Relaxed structures: Pa-3 PdAs2(100) on Fm-3m NiO(100)

1 cell of PdAs2(100) on 2 of NiO(100), with [001] along [01-1]; the film is strained by −2.3% and −2.5% in the plane and +1.6% along its normal. The learned potential PET-MAD placed the film on the substrate, for up to three pairs of terminations. DFT then relaxed up to 6 Å on each side of the interface, with the rest of the substrate held and the rest of the film rigid, and the same atoms of each slab alone.

The interface (16 As, 36 Ni, 36 O and 8 Pd atoms), relaxed in r2SCAN+rVV10:
96
Lattice="0 5.8625 0 -5.8727 0 0 0 0 44.8" pbc="T T F"
O -4.407 1.442 7.239
O -1.47 1.442 7.239
O -4.407 4.373 7.239
O -1.471 4.373 7.239
Ni -2.939 2.907 7.253
Ni -0.003 2.907 7.253
Ni -2.939 5.839 7.25
Ni -0.003 5.839 7.25
Ni -4.407 1.441 9.349
Ni -1.471 1.441 9.349
Ni -4.407 4.372 9.349
Ni -1.471 4.372 9.349
O -2.939 2.906 9.371
O -0.003 2.906 9.371
O -2.938 5.838 9.367
O -0.002 5.838 9.367
O -4.405 1.441 11.47
O -1.469 1.441 11.47
Ni -2.937 2.906 11.453
Ni -0.001 2.906 11.453
O -4.406 4.372 11.471
O -1.469 4.372 11.471
Ni -2.938 5.838 11.452
Ni -0.001 5.838 11.452
Ni -4.404 1.44 13.562
Ni -1.468 1.44 13.562
O -2.936 2.906 13.562
O 0 2.906 13.562
Ni -4.404 4.371 13.562
Ni -1.468 4.371 13.562
O -2.936 5.837 13.562
O 0 5.837 13.562
O -4.404 1.445 15.636
O -1.468 1.445 15.636
Ni -2.936 2.911 15.636
Ni 0 2.911 15.636
O -4.404 4.376 15.636
O -1.468 4.376 15.636
Ni -2.936 5.842 15.636
Ni 0 5.842 15.636
Ni -4.404 1.45 17.711
Ni -1.468 1.45 17.711
O -2.936 2.916 17.711
O 0 2.916 17.711
Ni -4.404 4.382 17.711
Ni -1.468 4.382 17.711
O -2.936 5.847 17.711
O 0 5.847 17.711
Ni -2.932 0.002 19.804
Ni -0.002 0.001 19.798
O -4.404 1.466 19.795
O -1.467 1.467 19.797
Ni -2.933 2.932 19.798
Ni -0.003 2.933 19.804
O -4.404 4.397 19.794
O -1.468 4.398 19.797
O -2.929 0.023 21.894
O -0.004 0.016 21.877
Ni -4.406 1.487 21.869
Ni -1.465 1.486 21.902
O -2.929 2.947 21.877
O -0.005 2.954 21.893
Ni -4.401 4.418 21.869
Ni -1.468 4.417 21.902
O -4.423 1.519 23.855
O -1.467 1.504 23.935
O -1.466 4.435 23.935
O -4.382 4.451 23.855
Ni -2.956 0.045 24.04
Ni -0.012 0.041 23.952
Ni -5.849 2.976 24.04
Ni -2.921 2.972 23.952
As -3.603 0.241 26.366
As -5.198 3.172 26.365
Pd -2.95 2.441 27.167
Pd -5.85 5.372 27.167
As -0.657 1.769 27.782
As -2.27 4.7 27.782
As -3.597 1.666 29.43
As -5.203 4.597 29.43
Pd -0.005 2.351 30.155
Pd -2.923 5.282 30.154
As -0.661 0.093 30.884
As -2.267 3.024 30.885
As -3.614 0.098 32.468
As -5.187 3.029 32.471
Pd -2.934 2.347 33.199
Pd -5.868 5.28 33.199
As -0.666 1.675 33.926
As -2.264 4.607 33.924
As -3.566 1.738 35.617
As -5.237 4.673 35.617
Pd -0.027 2.372 36.182
Pd -2.902 5.298 36.182
As -0.726 0.185 37.032
As -2.208 3.113 37.036

The strained slab of Pa-3 PdAs2(100) alone (16 As and 8 Pd atoms), relaxed in r2SCAN+rVV10:
24
Lattice="0 5.8625 0 -5.8727 0 0 0 0 24" pbc="T T F"
As -3.648 0.398 6.665
As -5.151 3.33 6.665
Pd -2.955 2.569 7.558
Pd -5.843 5.501 7.558
As -0.619 1.937 8.083
As -2.306 4.868 8.083
As -3.595 1.763 9.753
As -5.202 4.694 9.753
Pd -0.004 2.45 10.477
Pd -2.921 5.381 10.476
As -0.664 0.194 11.2
As -2.261 3.125 11.2
As -3.612 0.213 12.794
As -5.186 3.143 12.796
Pd -2.932 2.462 13.524
Pd -5.866 5.394 13.524
As -2.262 4.721 14.25
As -0.664 1.79 14.252
As -3.564 1.853 15.942
As -5.235 4.788 15.943
Pd -0.026 2.487 16.507
Pd -2.901 5.412 16.507
As -0.725 0.3 17.357
As -2.206 3.227 17.362
